Relaxed surfaces of Lu2Hf2O7 (C2/m)

Miller indices refer to the conventional cell with roughly a = 6.8 Å, b = 9.4 Å, c = 5.5 Å, beta = 100.2°. A slab's termination, or an adsorbate's site, needn't be the most stable one. Unless it was free, the lattice is the bulk crystal's, which may come from another functional.

A (111) slab (6 Hf, 6 Lu and 21 O atoms), relaxed in r2SCAN:
33
Lattice="5.7611 0 0 1.1739 8.2891 0 0 0 24.7665" pbc="T T F"
O 4.042 1.058 7.734
O 4.336 4.565 7.962
O 1.681 6.164 8.239
Lu 5.319 2.753 8.369
Hf 6.241 7.73 8.423
O 1.595 3.207 8.852
O 0.553 0.726 9.101
Hf 2.791 4.778 9.086
Lu 2.572 1.229 9.482
O 4.889 7.491 9.76
O 3.988 2.881 10.036
O 3.083 5.336 11.094
O 2.379 0.663 11.564
Lu 4.616 6.974 11.821
Hf 4.296 3.52 11.918
O 5.57 4.992 12.199
O 5.477 2.068 12.383
O 6.558 7.434 12.567
Hf 0.897 0.616 12.848
Lu 1.751 5.452 12.945
O 2.814 3.474 13.203
O 3.284 7.09 13.673
O 1.205 1.256 14.731
O 1.478 4.935 15.007
Lu 2.621 2.908 15.285
O 4.64 3.411 15.665
Hf 3.575 7.648 15.68
O 3.598 0.929 15.915
Hf 5.887 4.696 16.344
Lu 5.635 1.384 16.397
O 4.686 6.262 16.528
O 2.03 7.861 16.804
O 1.15 3.079 17.033

A (110) slab (4 Hf, 4 Lu and 14 O atoms), relaxed in r2SCAN:
22
Lattice="5.509 0 0 0.5943 5.7303 0 0 0 25.4759" pbc="T T F"
O 2.428 2.099 7.756
O 5.315 5.075 7.889
Lu 0.866 3.335 8.476
Hf 3.704 0.871 8.592
O 5.016 2.034 9.535
O 2.692 0.157 10.073
O 1.412 3.663 10.465
Hf 2.533 4.874 11.523
Lu 5.528 2.345 11.663
O 4.129 3.957 12.367
O 0.927 0.545 12.46
O 3.988 1.268 13.016
O 1.38 3.586 13.109
Lu 5.49 5.199 13.813
Hf 2.976 2.67 13.953
O 4.097 3.88 15.011
O 2.223 1.657 15.403
O 6.002 5.51 15.94
Hf 1.211 0.943 16.884
Lu 4.643 4.209 17
O 5.703 2.468 17.587
O 3.081 5.445 17.719

A (021) slab (6 Hf, 6 Lu and 21 O atoms), relaxed in r2SCAN:
33
Lattice="6.8048 0 0 2.4401 7.144 0 0 0 26.9097" pbc="T T F"
O 4.854 6.936 8.711
O 6.716 4.258 9.161
Hf 4.752 5.13 9.473
Lu 6.445 2.115 9.657
O 4.517 2.874 9.794
O 5.378 0.287 9.909
O 2.838 5.067 9.86
Lu 3.3 1.068 10.225
Hf 7.834 5.485 10.323
O 1.302 1.896 10.988
O 5.643 5.999 10.989
O 7.807 5.097 12.246
O 3.524 1.171 12.593
Hf 1.377 1.683 12.997
Lu 5.819 6.007 13.116
O 4.496 4.333 13.44
O 6.324 2.059 13.455
O 3.786 6.93 13.47
Lu 2.463 5.256 13.794
Hf 4.466 2.436 13.912
O 2.318 2.947 14.316
O 7.281 6.166 14.663
O 4.541 2.223 15.921
O 2.639 5.264 15.921
Hf 7.254 5.777 16.587
Lu 2.543 3.051 16.685
O 7.269 3.832 17.001
O 5.444 6.196 17.049
O 1.326 1.245 17.116
Lu 6.202 2.004 17.253
Hf 3.531 6.132 17.436
O 8.371 7.005 17.748
O 3.429 4.327 18.199

A (132) slab (12 Hf, 12 Lu and 42 O atoms), relaxed in r2SCAN with the first 22 atoms held:
66
Lattice="8.3719 0 0 2.74 10.8763 0 0 0 25.2551" pbc="T T F"
O 4.947 0.257 11.389
O 4.925 2.988 11.511
O 6.678 7.605 11.494
Hf 3.329 1.347 11.583
Lu 6.771 1.635 11.553
O 4.748 10.822 11.685
Lu 8.357 9.132 11.817
Hf 3.428 9.42 11.787
O 8.45 3.163 11.877
O 10.203 7.78 11.86
O 10.181 10.511 11.981
O 4.139 5.64 13.274
O 3.13 2.113 13.379
Lu 5.964 7.019 13.438
O 4.117 8.372 13.395
Hf 2.521 6.731 13.468
O 9.572 5.33 13.57
O 6.655 2.287 13.744
Lu 4.809 3.64 13.702
Hf 8.252 3.928 13.672
O 7.642 8.546 13.761
O 6.633 5.019 13.866
O 6.3 0.096 7.31
O 0.939 0.146 7.828
Hf 7.811 1.352 7.838
O 0.798 2.863 7.754
O 2.685 7.831 7.769
O 6.42 8.12 7.998
Lu 2.685 1.763 8.052
O 4.315 3.064 8.143
Lu 4.299 8.989 8.146
Hf 7.792 9.685 8.162
O 6.306 10.779 8.578
O 8.458 5.833 9.52
O 7.465 1.975 9.604
O 5.539 5.494 9.615
Lu 1.992 7.126 9.58
Hf 6.847 6.913 9.651
O 8.546 8.653 9.655
Hf 4.256 4.028 9.813
Lu 9.103 3.782 9.86
O 2.588 5.073 9.943
O 2.524 2.416 10.055
O 3.795 8.501 10.089
O 9.057 2.859 15.2
O 2.154 7.65 15.167
O 0.62 0.203 15.312
Hf 7.325 1.247 15.442
Lu 2.477 1.493 15.396
O 5.775 7.499 15.6
Hf 7.473 9.239 15.604
O 8.782 10.657 15.64
O 4.115 3.3 15.651
Lu 3.956 9.025 15.675
O 5.863 10.319 15.735
O 8.015 5.372 16.677
O 7.265 2.211 17.112
Hf 6.529 6.467 17.094
Lu 10.021 7.163 17.109
Lu 8.896 3.512 17.203
O 7.9 8.031 17.257
Hf 3.769 3.924 17.417
O 2.269 5.129 17.428
O 2.411 2.412 17.501
O 3.263 8.321 17.486
O 5.281 5.179 17.945
